Relaxed structures from a DFT study of interstitial H near the interface of Al2O3 on As-terminated In0.5Ga0.5As(001)

They can include metastable forms and reference structures, such as a clean host or a free molecule. Learned potentials proposed many of the starting structures, and made any amorphous part.

A periodic cell (Al58As56Ga24H5In24O81, charge +1), relaxed in r2SCAN:
248
Lattice="11.849 0 0 0 11.7451 0 -0.5169 -0.4714 31.2563" pbc="T T T"
As 0.922 0.732 0.216
As 7.946 2.071 0.242
As 4.133 4.71 0.204
As 8.112 7.738 0.254
As 10.638 4.83 0.399
H 5.238 5.735 0.407
As 0.661 6.494 0.486
As 3.463 9.349 0.634
As 9.593 9.7 0.636
In 5.79 8.717 1.54
In 11.801 2.753 1.551
Ga 2.641 11.465 1.593
Ga 8.511 0.004 1.732
In 5.716 2.938 1.666
Ga 2.613 5.712 1.893
Ga 9 5.94 1.854
In 11.689 8.605 1.866
As 4.098 1.305 3
As 10.073 1.387 3.094
As 7.378 4.415 3.1
As 4.173 7.191 3.171
As 7.244 10.171 3.201
As 1.409 4.114 3.292
As 1.385 10.127 3.294
As 10.133 7.289 3.507
Ga 8.689 2.84 4.554
In 11.561 11.608 4.638
In 5.64 11.658 4.619
Ga 2.844 2.721 4.656
In 5.698 5.707 4.668
Ga 2.795 8.631 4.661
Ga 8.644 8.755 4.749
In 11.712 5.644 4.764
As 7.314 1.363 6.049
As 1.391 1.292 6.088
As 7.285 7.21 6.134
As 4.115 10.147 6.132
As 4.158 4.2 6.159
As 10.015 4.232 6.153
As 1.446 7.18 6.164
As 10.026 10.178 6.199
Ga 8.663 -0.059 7.563
In 5.786 2.783 7.614
In 11.675 2.779 7.575
Ga 2.787 5.696 7.592
Ga 8.671 5.757 7.589
In 5.709 8.665 7.601
In 11.654 8.651 7.604
Ga 2.704 11.575 7.567
As 4.068 1.354 9.017
As 7.355 10.158 9.049
As 10.067 1.323 9.05
As 1.398 4.267 9.063
As 7.323 4.302 9.091
As 4.121 7.17 9.065
As 10.026 7.212 9.087
As 1.394 10.118 9.093
In 5.391 11.29 10.269
In 11.646 -0.143 10.545
Ga 2.743 2.812 10.547
Ga 8.786 2.871 10.459
In 11.611 5.704 10.531
Ga 2.713 8.57 10.534
In 5.693 5.739 10.578
Ga 8.684 8.698 10.587
H 6.742 0.524 11.504
As 1.364 1.38 11.991
As 1.338 7.142 12.013
As 7.3 7.215 12.016
As 4.099 9.973 12.046
As 4.119 4.236 12.051
As 10.085 4.217 12.062
As 10.077 10.167 12.055
As 7.589 1.593 12.213
Ga 2.758 -0.145 13.313
Ga 8.66 5.713 13.421
Ga 2.675 5.667 13.487
In -0.192 8.648 13.518
Ga 8.872 -0.032 13.598
In -0.157 2.799 13.622
In 5.748 2.89 13.631
In 5.783 8.631 13.626
As 4.134 1.226 14.794
As 1.417 10.248 14.824
As 4.011 7.115 14.928
As 9.969 7.142 14.885
As 7.42 10.29 14.913
As 1.397 4.255 15.149
As 7.33 4.436 15.085
As 10.181 1.361 15.22
Ga 8.782 8.779 16.334
Ga 2.855 8.86 16.267
In 5.626 -0.192 16.403
Ga 2.786 2.522 16.419
Ga 8.705 2.944 16.515
In 11.529 5.787 16.494
In 5.51 5.732 16.596
In -0.058 -0.244 16.668
As 0.766 7.971 17.504
As 6.583 7.979 17.514
As 4.566 3.524 17.743
H 8.421 0.33 17.751
As 2.159 0.571 17.795
As 7.317 1.371 17.791
As 10.649 9.454 17.944
As 4.659 9.597 17.86
As 9.992 4.517 18.25
H 1.1 7.68 18.953
Al 3.019 3.962 19.439
O 9.624 -0.232 19.734
O 1.416 4.675 19.744
O 6.881 5.909 19.819
Al -0.154 3.758 19.865
Al 6.925 7.861 19.911
O 0.01 1.972 19.951
Al 8.634 5.722 19.975
Al 1.586 1.069 20.081
Al 7.472 1.763 20.226
O 6.951 9.637 20.177
O 4.548 0.362 20.312
O 8.779 7.497 20.396
Al 10.416 1.063 20.498
O 9.148 2.35 20.517
Al 8.352 10.681 20.514
O 2.76 2.502 20.618
O 3.83 5.176 20.552
O 6.092 2.81 20.711
Al 5.656 10.843 20.654
Al 4.5 1.968 20.78
Al 5.48 5.764 20.876
O 7.154 0.179 20.975
Al 2.138 5.854 21.036
O 5.462 7.533 21.082
O 1.155 -0.106 21.281
O 2.644 7.531 21.403
O 11.156 3.879 21.588
O 8.746 4.971 21.601
O 0.394 6.404 21.592
Al 9.861 8.253 21.656
O -0.291 8.907 21.839
O 9.144 9.878 21.875
Al 9.347 3.338 22.016
Al 4.149 8.333 22.012
O 4.75 10.048 22.021
O 10.512 0.755 22.276
O 6.244 5.146 22.403
Al 1.092 7.865 22.387
Al 0.668 10.415 22.369
O 4.409 2.671 22.503
Al 6.18 3.348 22.464
O 1.994 4.779 22.498
O 7.798 2.562 22.631
Al 0.192 5.007 22.628
Al 2.721 3.226 22.783
Al 7.932 5.913 22.922
O 9.302 7.172 22.984
O 1.95 9.408 23.03
Al 9.747 10.854 23.219
Al 11.418 1.855 23.343
O 1.247 2.433 23.317
Al 4.803 10.985 23.586
O 5.9 0.757 23.737
O 10.106 3.013 23.674
O 4.114 7.725 23.715
O 11.424 10.74 23.816
O 8.484 0.032 24.006
Al 7.484 1.489 24.007
O 3.543 0.522 24.12
O 1.243 7.305 24.086
O 7.104 7.079 24.218
O 6.124 3.16 24.309
O -0.396 5.179 24.316
Al 4.647 1.945 24.438
O 8.318 4.864 24.382
O 6.148 10.02 24.373
O 9.072 9.45 24.525
O 3.233 3.308 24.625
Al 8.824 7.728 24.619
Al 2.594 8.573 24.561
Al 5.409 7.194 24.78
Al 9.965 4.308 24.903
O 3.779 9.973 24.851
O -0.034 1.405 25.023
Al 7.73 10.459 24.963
Al 6.69 4.63 25.112
Al 1.525 2.391 25.222
O 5.131 5.489 25.267
Al 0.829 6.088 25.321
Al -0.125 -0.287 25.401
Al 3.029 -0.295 25.674
O 7.909 1.668 25.802
Al 3.619 4.624 25.814
O 2.488 5.903 25.938
O 1.365 10.74 25.933
O 9.584 6.966 25.952
Al 5.334 9.854 25.993
O 0.984 3.69 26.245
O 2.465 1.304 26.286
O 4.952 1.969 26.261
O 5.343 8.095 26.315
O 2.248 8.437 26.32
O 9.867 3.46 26.447
O 10.321 0.03 26.481
Al 9.541 1.665 26.594
O 7.124 10.262 26.598
Al 6.568 2.324 26.765
O 6.827 4.088 26.757
O 0.31 6.703 26.91
O 4.425 11.113 26.881
Al 10.598 7.546 27.239
O 11.157 9.244 27.261
Al 1.149 9.552 27.339
Al 3.512 2.035 27.537
O 3.528 3.855 27.451
Al 2.161 6.981 27.474
Al 1.11 3.654 27.983
Al 5.221 7.617 28.047
Al 10.634 10.816 27.99
O 3.849 6.524 28.247
Al 9.702 3.705 28.3
Al 7.701 10.016 28.262
O 9.39 1.927 28.367
O 6.91 2.019 28.431
Al 6.766 4.841 28.351
O 6.603 6.577 28.423
O 8.414 8.461 28.37
O 0.476 11.124 28.372
O 1.862 2.13 28.621
Al 4.761 11.215 28.648
O 11.361 4.103 28.687
O 1.697 5.289 28.701
O 1.783 8.44 28.66
O 9.061 11.109 28.728
O 8.474 4.908 28.762
O 10.35 6.756 28.831
O 4.714 9.155 28.785
O 4.463 1.335 28.901
Al 3.628 4.889 28.974
O 6.557 11.17 29.017
Al 8.449 6.853 29.088
Al 8.014 0.802 29.205
O 5.434 4.095 29.224
O 2.985 11.035 29.188
Al 1.561 0.456 29.345
Al -0.071 5.737 29.331
Al 3.068 9.271 29.582
Al 5.678 2.351 29.699
H 9.495 9.432 30.463

A periodic cell (Al58As56Ga24H5In24O81, net moment 1 μB), relaxed in r2SCAN:
248
Lattice="11.849 0 0 0 11.7451 0 -0.5169 -0.4714 31.2563" pbc="T T T"
As 0.923 0.726 0.214
As 7.963 2.068 0.24
As 4.129 4.703 0.199
As 8.118 7.728 0.255
As 10.64 4.808 0.393
H 5.239 5.722 0.406
As 0.66 6.481 0.495
As 3.465 9.332 0.627
As 9.606 9.686 0.644
In 11.803 2.74 1.564
In 5.788 8.704 1.554
Ga 2.641 11.447 1.591
Ga 8.529 -0.004 1.739
In 5.715 2.915 1.662
Ga 8.998 5.915 1.849
Ga 2.614 5.7 1.903
In 11.681 8.578 1.9
As 4.093 1.289 2.991
As 10.085 1.375 3.112
As 7.373 4.4 3.098
As 4.178 7.175 3.183
As 7.255 10.161 3.198
As 1.413 4.098 3.304
As 1.391 10.114 3.296
As 10.127 7.239 3.523
Ga 8.679 2.827 4.559
In 5.64 11.647 4.614
Ga 2.853 2.706 4.672
In 5.708 5.698 4.69
Ga 2.798 8.622 4.674
In 11.597 11.61 4.663
In 11.71 5.599 4.807
Ga 8.647 8.729 4.751
As 7.292 1.365 6.046
As 1.433 1.275 6.129
As 4.129 10.133 6.132
As 4.161 4.19 6.17
As 9.995 4.186 6.194
As 1.442 7.17 6.173
As 7.278 7.216 6.153
As 10.039 10.161 6.178
Ga 8.6 11.609 7.52
In 11.665 2.713 7.633
Ga 2.781 5.683 7.608
Ga 8.667 5.761 7.599
In 5.691 8.665 7.643
In 11.658 8.652 7.621
Ga 2.785 11.578 7.613
In 5.763 2.766 7.655
As 4.145 1.299 9.109
As 1.399 4.248 9.081
As 7.304 4.325 9.095
As 4.109 7.161 9.083
As 10.039 7.201 9.091
As 1.439 10.108 9.082
As 7.298 10.152 9.066
As 9.848 1.149 9.264
H 9.027 0.222 10.232
Ga 2.8 2.82 10.54
In 11.635 5.714 10.549
In -0.082 -0.159 10.594
In 5.765 -0.129 10.61
Ga 8.664 2.914 10.58
In 5.696 5.76 10.6
Ga 2.777 8.618 10.556
Ga 8.694 8.722 10.553
As 1.421 1.414 12.025
As 1.362 7.18 12.019
As 7.309 7.246 12.02
As 4.183 10.057 12.002
As 10.094 10.174 12.046
As 7.343 1.434 12.051
As 10.081 4.246 12.077
As 4.128 4.255 12.077
Ga 2.805 -0.154 13.327
Ga 8.654 5.738 13.428
Ga 8.768 -0.002 13.482
Ga 2.669 5.682 13.495
In -0.198 8.656 13.527
In -0.172 2.8 13.62
In 5.778 2.854 13.594
In 5.751 8.651 13.613
As 4.132 1.252 14.818
As 1.425 10.255 14.828
As 4.005 7.123 14.947
As 9.966 7.152 14.902
As 7.42 10.287 14.894
As 7.318 4.435 15.072
As 10.126 1.348 15.159
As 1.386 4.259 15.154
Ga 8.784 8.8 16.332
Ga 2.85 8.87 16.287
In 5.636 -0.192 16.382
Ga 2.775 2.532 16.429
Ga 8.701 2.944 16.477
In 11.53 5.796 16.502
In -0.086 -0.223 16.63
In 5.519 5.732 16.593
As 0.757 7.986 17.52
As 6.585 7.987 17.517
H 8.433 0.339 17.742
As 2.124 0.59 17.801
As 7.325 1.376 17.774
As 4.562 3.521 17.765
As 10.645 9.477 17.946
As 4.671 9.615 17.876
As 9.988 4.519 18.252
H 1.08 7.694 18.972
Al 3.009 3.972 19.443
O 9.612 -0.224 19.744
O 1.408 4.684 19.752
O 6.882 5.911 19.825
Al -0.165 3.767 19.866
Al 6.923 7.861 19.91
O 0.002 1.98 19.97
Al 8.636 5.724 19.975
Al 1.577 1.077 20.091
Al 7.472 1.764 20.2
O 6.947 9.634 20.188
O 4.527 0.379 20.315
O 8.778 7.5 20.401
Al 10.408 1.068 20.503
O 9.142 2.353 20.525
Al 8.338 10.687 20.519
O 3.824 5.182 20.561
Al 5.632 10.843 20.619
O 2.746 2.52 20.659
O 6.107 2.819 20.708
Al 4.506 1.992 20.758
Al 5.479 5.765 20.878
O 7.134 0.185 20.955
Al 2.133 5.862 21.041
O 5.459 7.533 21.086
O 1.15 -0.097 21.293
O 2.639 7.539 21.405
O 11.15 3.887 21.592
O 8.745 4.975 21.605
O 0.39 6.411 21.598
Al 9.855 8.261 21.657
O -0.297 8.914 21.844
O 9.137 9.886 21.88
Al 9.343 3.342 22.02
Al 4.149 8.337 22.008
O 4.741 10.055 22.011
O 10.506 0.756 22.282
O 6.244 5.15 22.407
Al 1.088 7.872 22.389
Al 0.663 10.421 22.375
O 4.421 2.676 22.497
Al 6.186 3.349 22.462
O 1.991 4.782 22.5
O 7.802 2.568 22.645
Al 0.19 5.011 22.63
Al 2.717 3.215 22.736
Al 7.931 5.918 22.922
O 9.301 7.178 22.987
O 1.944 9.413 23.035
Al 9.746 10.865 23.219
Al 11.418 1.86 23.341
O 1.247 2.436 23.306
Al 4.804 10.992 23.576
O 5.899 0.76 23.744
O 10.107 3.016 23.679
O 4.113 7.731 23.712
O 11.42 10.744 23.822
O 8.48 0.036 24.01
Al 7.481 1.494 24.014
O 3.541 0.528 24.112
O 1.244 7.309 24.087
O 7.102 7.082 24.22
O 6.123 3.163 24.312
O -0.399 5.185 24.317
Al 4.643 1.954 24.431
O 8.319 4.87 24.385
O 6.146 10.021 24.366
O 9.07 9.453 24.529
O 3.232 3.309 24.613
Al 8.823 7.731 24.622
Al 2.594 8.578 24.561
Al 5.406 7.196 24.778
O 3.779 9.979 24.846
Al 9.965 4.311 24.905
O -0.026 1.412 25.019
Al 7.726 10.46 24.959
Al 6.689 4.633 25.111
Al 1.536 2.401 25.208
O 5.129 5.491 25.264
Al 0.832 6.087 25.319
Al -0.121 -0.278 25.402
Al 3.03 -0.288 25.668
O 7.907 1.672 25.808
Al 3.616 4.623 25.805
O 2.492 5.909 25.935
O 1.367 10.745 25.931
O 9.583 6.97 25.955
Al 5.33 9.857 25.987
O 0.99 3.699 26.234
O 2.467 1.311 26.281
O 4.95 1.976 26.258
O 5.34 8.098 26.311
O 2.251 8.443 26.319
O 9.868 3.464 26.45
O 10.325 0.039 26.481
Al 9.539 1.672 26.598
O 7.12 10.262 26.595
Al 6.565 2.329 26.768
O 6.827 4.093 26.756
O 0.312 6.71 26.902
O 4.424 11.119 26.876
Al 10.601 7.548 27.24
O 11.158 9.248 27.26
Al 1.151 9.557 27.337
O 3.523 3.86 27.448
Al 3.511 2.039 27.535
Al 2.16 6.984 27.473
Al 1.115 3.662 27.974
Al 5.221 7.622 28.044
Al 10.636 10.82 27.99
O 3.849 6.529 28.245
Al 9.704 3.708 28.308
Al 7.701 10.018 28.259
O 9.392 1.931 28.37
O 6.91 2.022 28.433
Al 6.767 4.847 28.35
O 6.602 6.583 28.419
O 8.416 8.464 28.369
O 0.478 11.129 28.366
O 1.862 2.134 28.615
Al 4.761 11.219 28.643
O 11.366 4.106 28.681
O 1.696 5.298 28.695
O 1.783 8.445 28.657
O 9.061 11.112 28.721
O 8.476 4.914 28.759
O 10.355 6.758 28.832
O 4.715 9.16 28.778
O 4.464 1.34 28.899
Al 3.63 4.894 28.975
O 6.556 11.172 29.012
Al 8.452 6.859 29.093
Al 8.015 0.806 29.209
O 5.435 4.099 29.219
O 2.986 11.038 29.184
Al 1.561 0.46 29.346
Al -0.071 5.735 29.344
Al 3.07 9.274 29.581
Al 5.678 2.356 29.706
H 9.534 9.411 30.476

A periodic cell (Al58As56Ga24H5In24O81, net moment 1 μB), relaxed in r2SCAN:
248
Lattice="11.849 0 0 0 11.7451 0 -0.5169 -0.4714 31.2563" pbc="T T T"
As 4.042 4.747 0.149
As 0.942 0.671 0.239
As 8.153 7.664 0.278
As 8.392 1.835 0.385
As 10.629 4.734 0.408
H 5.236 5.652 0.397
As 0.632 6.424 0.494
As 3.521 9.338 0.621
As 9.682 9.583 0.657
In 5.929 2.744 1.313
In 5.847 8.68 1.532
In 11.788 2.669 1.579
Ga 2.712 11.455 1.598
Ga 8.714 11.614 1.796
Ga 2.619 5.708 1.874
Ga 9.013 5.836 1.879
In 11.75 8.526 1.897
As 4.218 1.317 2.896
As 7.38 4.267 3.019
As 10.195 1.286 3.231
As 4.221 7.154 3.163
As 7.322 10.104 3.215
As 1.446 4.07 3.271
As 1.457 10.076 3.294
As 10.168 7.201 3.515
Ga 8.726 2.769 4.543
In 5.67 11.623 4.543
Ga 2.944 2.695 4.583
In 5.767 5.626 4.601
Ga 2.861 8.591 4.662
In 11.698 11.534 4.731
In 11.752 5.567 4.775
Ga 8.687 8.671 4.755
As 7.301 1.322 6.023
As 1.555 1.243 6.106
As 4.207 4.173 6.132
As 7.32 7.134 6.13
As 4.194 10.111 6.12
As 10.056 4.145 6.181
As 1.483 7.141 6.155
As 10.068 10.114 6.205
In -0.031 2.733 7.545
Ga 8.601 11.583 7.493
In 5.79 2.743 7.615
Ga 2.835 5.663 7.569
Ga 8.713 5.702 7.585
In 5.769 8.633 7.6
In 11.678 8.584 7.605
Ga 2.878 11.567 7.608
As 9.902 1.439 8.898
As 4.175 7.131 9.048
As 1.51 10.039 9.036
As 4.212 1.274 9.116
As 1.463 4.239 9.074
As 7.324 4.286 9.086
As 10.074 7.144 9.091
As 7.357 10.132 9.072
H 10.392 0.367 9.874
Ga 2.857 2.793 10.511
Ga 8.671 2.856 10.543
In 11.663 5.66 10.545
Ga 2.837 8.552 10.534
Ga 8.73 8.664 10.523
In 5.728 5.726 10.585
In 5.8 11.565 10.609
In 0.199 11.3 10.848
As 7.396 1.374 12.028
As 10.096 4.185 12.049
As 1.395 7.136 12
As 7.339 7.218 12.01
As 4.209 10.02 11.993
As 1.475 1.429 12.052
As 4.161 4.223 12.071
As 10.088 10.12 12.069
Ga 2.862 -0.177 13.341
Ga 8.681 5.695 13.406
Ga 8.799 -0.01 13.511
Ga 2.697 5.647 13.489
In -0.158 8.594 13.535
In -0.175 2.784 13.639
In 5.829 2.823 13.568
In 5.781 8.624 13.606
As 4.18 1.238 14.816
As 1.439 10.238 14.809
As 4.025 7.103 14.927
As 9.982 7.113 14.89
As 7.444 10.264 14.891
As 1.403 4.238 15.15
As 7.337 4.416 15.059
As 10.137 1.334 15.184
Ga 8.8 8.77 16.325
Ga 2.87 8.852 16.26
In 5.664 -0.211 16.391
Ga 2.795 2.509 16.422
Ga 8.703 2.943 16.498
In 11.544 5.773 16.51
In -0.071 -0.251 16.628
In 5.528 5.718 16.58
As 0.776 7.97 17.501
As 6.598 7.972 17.509
H 8.436 0.351 17.772
As 2.131 0.564 17.786
As 7.32 1.379 17.793
As 4.559 3.533 17.753
As 10.658 9.453 17.934
As 4.671 9.592 17.85
As 9.972 4.532 18.259
H 1.109 7.692 18.953
Al 2.998 3.981 19.432
O 9.613 -0.22 19.743
O 1.393 4.694 19.742
O 6.865 5.927 19.829
O -0.017 1.992 19.947
Al -0.176 3.777 19.869
Al 6.908 7.878 19.912
Al 8.618 5.743 19.992
Al 1.558 1.085 20.069
Al 7.446 1.779 20.227
O 6.933 9.655 20.178
O 4.534 0.381 20.314
O 8.759 7.521 20.405
Al 10.393 1.084 20.504
O 9.118 2.367 20.528
O 3.805 5.2 20.546
Al 8.334 10.701 20.518
O 2.737 2.51 20.577
O 6.07 2.824 20.716
Al 5.638 10.862 20.66
Al 4.47 1.99 20.776
Al 5.457 5.785 20.877
O 7.135 0.197 20.978
Al 2.115 5.878 21.029
O 5.438 7.555 21.078
O 1.118 -0.081 21.278
O 2.621 7.557 21.393
O 11.131 3.894 21.593
O 8.722 4.995 21.622
O 0.368 6.428 21.576
Al 9.83 8.281 21.671
O -0.322 8.931 21.832
O 9.113 9.908 21.89
Al 9.312 3.354 22.029
Al 4.127 8.354 22.011
O 4.727 10.07 22.025
O 10.484 0.786 22.282
O 6.212 5.166 22.403
Al 1.066 7.894 22.371
Al 0.627 10.443 22.371
O 4.372 2.707 22.492
Al 6.148 3.367 22.468
O 1.97 4.815 22.499
Al 0.161 5.037 22.622
O 7.768 2.585 22.654
Al 2.705 3.274 22.819
Al 7.894 5.936 22.942
O 9.273 7.2 22.996
O 1.917 9.437 23.021
Al 9.701 10.892 23.239
Al 11.393 1.892 23.339
O 1.223 2.479 23.317
Al 4.771 11.016 23.591
O 5.861 0.788 23.749
O 10.075 3.04 23.683
O 4.085 7.743 23.711
O 11.383 10.759 23.819
O 8.454 0.09 24.038
O 3.512 0.557 24.127
Al 7.429 1.539 24.055
O 1.214 7.331 24.065
O 7.067 7.124 24.197
O 6.091 3.174 24.312
O 11.409 5.215 24.303
O 8.274 4.888 24.408
O 6.117 10.063 24.379
Al 4.62 1.971 24.476
O 9.026 9.496 24.529
O 3.216 3.343 24.637
Al 8.776 7.773 24.62
Al 2.56 8.599 24.556
Al 5.38 7.207 24.777
O 3.743 10 24.843
Al 9.933 4.332 24.912
O -0.052 1.424 25.006
Al 7.692 10.508 24.986
Al 1.483 2.421 25.221
Al 6.662 4.61 25.158
O 5.118 5.503 25.29
Al 0.795 6.117 25.3
Al -0.163 -0.259 25.403
Al 2.992 -0.266 25.673
Al 3.586 4.662 25.831
O 7.819 1.667 25.879
O 2.455 5.942 25.913
O 1.33 10.776 25.931
O 9.519 7.013 25.96
Al 5.297 9.878 25.995
O 0.932 3.731 26.221
O 2.429 1.339 26.277
O 4.919 2.021 26.299
O 5.31 8.119 26.299
O 2.205 8.474 26.31
O 9.819 3.475 26.449
O 10.284 0.07 26.478
Al 9.475 1.687 26.62
O 7.079 10.281 26.612
O 6.803 4.08 26.8
Al 6.516 2.321 26.912
O 0.264 6.752 26.863
O 4.391 11.15 26.868
Al 10.563 7.579 27.229
O 11.115 9.28 27.249
Al 1.109 9.59 27.34
Al 3.439 2.079 27.546
O 3.427 3.898 27.462
Al 2.107 7.017 27.462
Al 1.076 3.706 27.963
Al 5.188 7.649 28.032
Al 10.589 10.845 27.988
O 3.8 6.577 28.21
Al 9.659 3.731 28.319
Al 7.653 10.055 28.282
O 9.322 1.963 28.375
Al 6.725 4.879 28.374
O 6.568 6.615 28.413
O 8.364 8.5 28.404
O 0.431 11.159 28.363
O 6.839 2.095 28.616
O 1.791 2.16 28.609
Al 4.716 11.26 28.639
O 11.322 4.138 28.672
O 1.628 5.371 28.661
O 1.74 8.477 28.654
O 9.02 11.137 28.714
O 8.439 4.946 28.773
O 10.323 6.791 28.823
O 4.685 9.193 28.755
O 4.393 1.371 28.882
Al 3.565 4.97 28.988
O 6.507 11.222 29.021
Al 8.418 6.885 29.097
O 5.34 4.184 29.188
O 2.942 11.055 29.169
Al 7.986 0.824 29.287
Al -0.115 5.764 29.346
Al 1.518 0.479 29.351
Al 3.044 9.293 29.57
Al 5.485 2.46 29.784
H 9.553 9.374 30.484

A periodic cell (Al58As56Ga24H5In24O81, net moment 1 μB), relaxed in r2SCAN:
248
Lattice="11.849 0 0 0 11.7451 0 -0.5169 -0.4714 31.2563" pbc="T T T"
As 0.929 0.733 0.216
As 7.944 2.077 0.227
As 4.132 4.71 0.187
As 8.124 7.743 0.243
As 10.645 4.833 0.385
H 5.236 5.737 0.382
As 0.666 6.501 0.476
As 3.478 9.373 0.636
As 9.608 9.705 0.624
In 5.812 8.739 1.536
In 11.805 2.758 1.556
Ga 2.645 11.483 1.618
Ga 8.526 0.013 1.729
In 5.721 2.948 1.665
Ga 9.006 5.938 1.849
Ga 2.615 5.711 1.882
In 11.698 8.614 1.869
As 4.108 1.315 2.998
As 10.081 1.397 3.096
As 7.384 4.425 3.097
As 4.172 7.209 3.146
As 7.256 10.19 3.199
As 1.418 4.118 3.29
As 1.388 10.14 3.303
As 10.139 7.29 3.495
In 5.654 -0.067 4.633
Ga 8.69 2.839 4.577
Ga 2.854 2.727 4.671
In 5.715 5.74 4.673
Ga 2.806 8.643 4.675
Ga 8.655 8.757 4.749
In 11.581 11.638 4.665
In 11.717 5.651 4.769
As 1.425 1.304 6.116
As 7.301 1.387 6.066
As 4.174 4.224 6.143
As 10.008 4.255 6.146
As 7.273 7.249 6.137
As 4.126 10.163 6.128
As 1.451 7.19 6.161
As 10.034 10.188 6.183
Ga 8.642 -0.088 7.572
In 11.68 2.81 7.577
Ga 2.795 5.705 7.604
Ga 8.606 5.735 7.619
In 5.715 8.714 7.644
In 11.667 8.677 7.615
Ga 2.767 11.598 7.625
In 5.824 2.861 7.681
As 10.088 1.297 8.978
As 10.023 7.217 9.043
As 4.157 1.341 9.054
As 1.412 4.272 9.069
As 4.139 7.176 9.06
As 1.435 10.117 9.095
As 7.333 10.188 9.08
As 7.427 4.251 9.16
In 11.655 -0.136 10.55
Ga 2.795 2.798 10.536
In 5.746 5.707 10.536
In 11.621 5.744 10.509
In 5.723 -0.131 10.57
Ga 2.779 8.611 10.56
Ga 8.697 8.7 10.557
Ga 9.262 2.287 11.081
As 1.397 1.391 11.982
H 10.26 1.376 11.987
As 4.121 4.274 12.038
As 1.357 7.176 12.005
As 7.272 7.25 11.997
As 4.175 10.059 11.993
As 10.061 10.154 12.031
As 7.261 1.359 12.079
As 10.094 4.343 12.094
Ga 2.79 -0.142 13.304
Ga 8.621 5.775 13.429
Ga 8.73 -0.03 13.493
Ga 2.664 5.676 13.49
In -0.202 8.662 13.51
In -0.176 2.823 13.588
In 5.758 2.882 13.577
In 5.744 8.658 13.612
As 4.13 1.253 14.8
As 1.418 10.261 14.815
As 3.997 7.124 14.938
As 9.963 7.162 14.9
As 7.423 10.25 14.925
As 10.122 1.356 15.139
As 7.311 4.436 15.065
As 1.401 4.246 15.158
Ga 2.836 8.868 16.28
In 5.626 -0.204 16.368
Ga 2.779 2.521 16.426
Ga 8.78 8.779 16.361
Ga 8.701 2.933 16.464
In 11.533 5.786 16.483
In -0.103 -0.219 16.618
In 5.504 5.722 16.589
As 0.748 7.981 17.509
As 6.563 7.972 17.525
H 8.415 0.334 17.728
As 2.113 0.584 17.794
As 7.31 1.374 17.759
As 4.563 3.506 17.773
As 4.657 9.612 17.874
As 10.646 9.477 17.956
As 9.98 4.52 18.239
H 1.088 7.687 18.957
Al 2.997 3.97 19.434
O 9.595 -0.227 19.735
O 1.397 4.681 19.744
O 6.873 5.903 19.825
Al -0.176 3.762 19.853
Al 6.91 7.855 19.91
O -0.009 1.975 19.962
Al 8.628 5.72 19.965
Al 1.568 1.073 20.084
Al 7.463 1.758 20.181
O 6.933 9.629 20.184
O 4.512 0.379 20.307
O 8.766 7.495 20.395
Al 10.396 1.064 20.491
O 9.13 2.348 20.515
Al 8.323 10.683 20.511
O 3.813 5.18 20.555
Al 5.615 10.839 20.604
Al 4.5 1.996 20.737
O 2.732 2.521 20.662
O 6.104 2.818 20.699
O 7.118 0.183 20.943
Al 5.469 5.758 20.874
Al 2.122 5.859 21.033
O 5.449 7.526 21.087
O 1.141 -0.1 21.288
O 2.627 7.536 21.401
O 11.141 3.88 21.582
O 8.738 4.971 21.597
O 0.378 6.407 21.593
Al 9.845 8.258 21.648
O -0.307 8.91 21.839
O 9.126 9.883 21.872
Al 9.334 3.337 22.009
Al 4.137 8.334 22.001
O 4.726 10.052 22
O 10.495 0.75 22.271
O 6.236 5.144 22.404
Al 1.076 7.867 22.385
Al 0.653 10.416 22.367
O 4.417 2.672 22.486
Al 6.18 3.343 22.453
O 1.981 4.777 22.492
O 7.795 2.565 22.641
Al 0.18 5.004 22.62
Al 2.707 3.204 22.708
Al 7.924 5.914 22.91
O 9.29 7.175 22.979
O 1.933 9.41 23.03
Al 9.738 10.866 23.206
Al 11.411 1.854 23.327
O 1.238 2.43 23.293
Al 4.793 10.989 23.563
O 5.89 0.755 23.739
O 10.1 3.01 23.668
O 4.101 7.729 23.707
O 11.411 10.742 23.814
O 8.471 0.031 24.001
Al 7.472 1.489 24.005
O 3.531 0.524 24.102
O 1.232 7.306 24.084
O 7.093 7.075 24.216
O 6.114 3.159 24.305
O 11.442 5.18 24.308
Al 4.632 1.952 24.417
O 8.312 4.867 24.375
O 6.134 10.013 24.353
O 9.06 9.448 24.523
O 3.221 3.304 24.599
Al 8.814 7.726 24.613
Al 2.583 8.575 24.554
Al 5.396 7.195 24.769
O 3.768 9.978 24.838
Al 9.956 4.305 24.891
Al 7.715 10.454 24.945
O -0.034 1.411 25.008
Al 6.679 4.635 25.095
Al 1.529 2.4 25.192
O 5.118 5.489 25.254
Al 0.822 6.08 25.311
Al -0.129 -0.278 25.392
Al 3.02 -0.289 25.657
O 7.901 1.67 25.797
Al 3.606 4.619 25.789
O 2.484 5.907 25.927
O 9.575 6.968 25.947
O 1.357 10.744 25.928
Al 5.319 9.856 25.975
O 4.94 1.972 26.247
O 0.983 3.697 26.222
O 2.456 1.309 26.27
O 5.331 8.098 26.303
O 2.243 8.441 26.315
O 9.861 3.462 26.438
O 10.319 0.038 26.474
Al 9.532 1.669 26.587
O 7.108 10.265 26.582
Al 6.555 2.332 26.749
O 6.82 4.096 26.742
O 0.304 6.705 26.898
O 4.413 11.115 26.869
Al 10.594 7.547 27.228
O 11.151 9.246 27.255
Al 1.144 9.555 27.333
O 3.516 3.857 27.434
Al 3.503 2.037 27.52
Al 2.155 6.981 27.464
Al 1.107 3.658 27.961
Al 5.214 7.62 28.035
Al 10.627 10.819 27.98
O 3.843 6.528 28.238
Al 7.691 10.021 28.245
Al 9.696 3.709 28.29
Al 6.761 4.846 28.336
O 9.382 1.933 28.36
O 6.899 2.022 28.415
O 6.596 6.582 28.411
O 8.405 8.467 28.357
O 0.468 11.127 28.367
O 1.852 2.132 28.605
Al 4.752 11.219 28.634
O 11.357 4.106 28.668
O 8.468 4.913 28.749
O 1.69 5.293 28.684
O 1.776 8.441 28.655
O 9.051 11.114 28.71
O 10.345 6.759 28.821
O 4.707 9.156 28.775
O 4.453 1.339 28.888
Al 3.624 4.89 28.959
O 6.547 11.173 29.002
Al 8.444 6.86 29.078
Al 8.003 0.808 29.193
O 5.427 4.098 29.204
O 2.978 11.035 29.179
Al 1.555 0.459 29.338
Al -0.078 5.736 29.325
Al 3.064 9.271 29.575
Al 5.67 2.355 29.687
H 9.514 9.433 30.45
